Relaxed surfaces of InAlGa2O6 (Cm)

Miller indices refer to the conventional cell with roughly a = 12.5 Å, b = 3.1 Å, c = 5.9 Å, beta = 103.0°. A slab's termination, or an adsorbate's site, needn't be the most stable one. Unless it was free, the lattice is the bulk crystal's, which may come from another functional.

A (100) slab (3 Al, 6 Ga, 3 In and 18 O atoms), relaxed in r2SCAN with the first 12 atoms held:
30
Lattice="3.09 0 0 0 5.9179 0 0 0 30.6035" pbc="T T F"
O 0 5.814 11.36
O 1.545 4.576 13.207
O 1.545 1.587 13.352
In 0 0.172 13.523
Ga 1.545 3.104 14.362
O 0 3.175 15.378
O 0 0.123 15.618
Ga 1.545 0.178 16.626
O 1.545 1.897 17.285
Al 0 3.018 17.265
O 1.545 4.385 17.397
O 0 3.146 19.244
O 0 0.183 7.25
O 0 3.012 7.266
In 1.545 1.596 7.491
Ga 0 4.561 8.27
O 1.545 4.569 9.314
O 1.545 1.571 9.597
Ga 0 1.614 10.579
Al 1.545 4.443 11.188
O 0 3.328 11.267
O 0 0.12 19.387
In 1.545 4.639 19.566
Ga 0 1.656 20.324
O 1.545 1.733 21.342
O 1.545 4.629 21.708
Ga 0 4.647 22.738
Al 1.545 1.701 23.156
O 0 0.488 23.417
O 0 2.899 23.447

A (010) slab (7 Al, 14 Ga, 7 In and 42 O atoms), relaxed in r2SCAN:
70
Lattice="5.9179 0 0 -2.8592 12.0738 0 0 0 23.61" pbc="T T F"
O 3.511 2.536 6.285
O 2.824 10.167 6.93
In 3.042 4.328 7.006
O 2.898 6.28 7.118
O -0.079 9.577 7.122
O -0.025 6.151 7.24
O 0.612 1.829 7.287
Ga 4.778 1.892 7.358
Ga -1.506 10.673 7.385
Al -0.078 7.827 7.664
O 4.341 0.445 8.529
In 1.497 10.334 8.476
O 4.536 3.794 8.589
Ga 0.092 4.976 8.607
O 1.609 3.822 8.659
Ga 2.942 7.15 8.685
O -1.207 11.937 8.71
Al 1.345 1.777 8.873
O -1.327 7.975 8.939
O 1.291 8.059 8.86
O 2.868 10.206 10.146
Ga 4.413 1.126 10.237
O 2.702 1.935 10.241
In 3.091 4.091 10.204
O 0.21 1.819 10.307
O 0.047 5.942 10.255
O 2.921 6.161 10.265
O 0.078 9.88 10.251
Ga -1.413 10.979 10.292
Al -0.069 7.873 10.354
O 4.314 0.187 11.805
Al 1.348 1.842 11.805
O 1.544 3.774 11.805
O 4.442 3.904 11.805
Ga 0.064 4.92 11.805
Ga 2.995 7.146 11.805
O -1.242 7.927 11.805
O 1.285 7.982 11.805
In 1.585 10.16 11.805
O -1.356 12.029 11.805
O 0.21 1.819 13.303
O 2.921 6.161 13.345
Al -0.069 7.873 13.256
Ga -1.413 10.979 13.318
Ga 4.413 1.126 13.373
O 2.702 1.935 13.369
In 3.091 4.091 13.406
O 0.047 5.942 13.355
O 0.078 9.88 13.359
O 2.868 10.206 13.464
Al 1.345 1.777 14.737
O -1.327 7.975 14.671
O 1.291 8.059 14.75
Ga 2.942 7.15 14.925
O -1.207 11.937 14.9
O 1.609 3.822 14.951
O 4.536 3.794 15.021
Ga 0.092 4.976 15.003
O 4.341 0.445 15.081
In 1.497 10.334 15.134
Al -0.078 7.827 15.946
Ga -1.506 10.673 16.225
O 0.612 1.829 16.323
Ga 4.778 1.892 16.252
O -0.025 6.151 16.37
O 2.898 6.28 16.492
O -0.079 9.577 16.488
In 3.042 4.328 16.604
O 2.824 10.167 16.68
O 3.511 2.536 17.325

A (20-1) slab (3 Al, 6 Ga, 3 In and 18 O atoms), relaxed in r2SCAN with the first 10 atoms held:
30
Lattice="3.09 0 0 1.545 7.5225 0 0 0 27.5369" pbc="T T F"
Ga 1.545 0.344 11.919
O 3.09 1.185 12.477
O 1.545 3.995 12.739
O 3.09 6.312 12.905
In 3.09 2.838 13.766
Al 1.545 5.659 13.818
O 3.09 4.738 14.835
O 1.545 2.131 15.003
O 1.545 7.079 15.069
Ga 1.545 0.415 15.618
O 3.09 4.757 7.189
Ga 1.545 4.013 7.809
O 3.09 0.116 7.966
O 1.545 2.318 8.329
In 3.09 6.477 8.599
Al 3.09 1.531 9.118
O 1.545 5.143 9.518
O 1.545 0.574 10.112
O 3.09 2.941 10.416
Ga 1.545 3.832 10.868
Ga 3.09 4.449 16.689
O 1.545 5.294 17.193
O 1.545 0.482 17.46
O 3.09 3.058 17.917
In 1.545 6.849 18.652
Al 1.545 1.899 18.784
O 3.09 1.178 19.504
Ga 3.09 4.074 19.694
O 3.09 5.854 19.651
O 1.545 3.26 20.122

A (40-1) slab (4 Al, 8 Ga, 4 In and 24 O atoms), relaxed in r2SCAN with the first 12 atoms held:
40
Lattice="3.09 0 0 1.545 12.0305 0 0 0 26.7879" pbc="T T F"
O 3.09 10.438 11.584
O 1.545 5.464 12.335
O 3.09 0.467 12.723
In 3.09 3.996 12.821
Ga 3.09 9.345 13.109
O 3.09 7.527 13.402
Ga 1.545 1.038 13.566
O 1.545 2.858 13.679
Al 1.545 6.568 13.982
O 1.545 9.898 13.954
O 3.09 5.32 14.554
O 1.545 0.345 15.304
O 1.545 5.566 7.593
O 3.09 8.283 7.594
Ga 1.545 7.361 7.87
Al 3.09 4.56 8.33
O 1.545 3.433 8.596
O 1.545 10.757 9.386
In 3.09 9.465 9.556
O 3.09 5.538 9.856
O 1.545 7.852 9.874
Ga 1.545 2.405 10.154
O 1.545 0.645 10.484
Ga 1.545 6.173 10.645
O 3.09 3.046 10.955
Al 1.545 11.688 11.015
O 1.545 7.31 15.669
In 1.545 10.863 15.894
Ga 3.09 4.283 16.09
Ga 3.09 7.874 16.54
O 3.09 9.659 16.568
O 3.09 2.554 16.733
O 1.545 4.814 16.935
Al 1.545 1.135 17.113
O 3.09 0.212 17.468
O 3.09 7.175 18.262
Ga 3.09 2.931 18.731
In 1.545 5.869 18.756
O 1.545 2.007 18.857
O 3.09 4.606 19.473
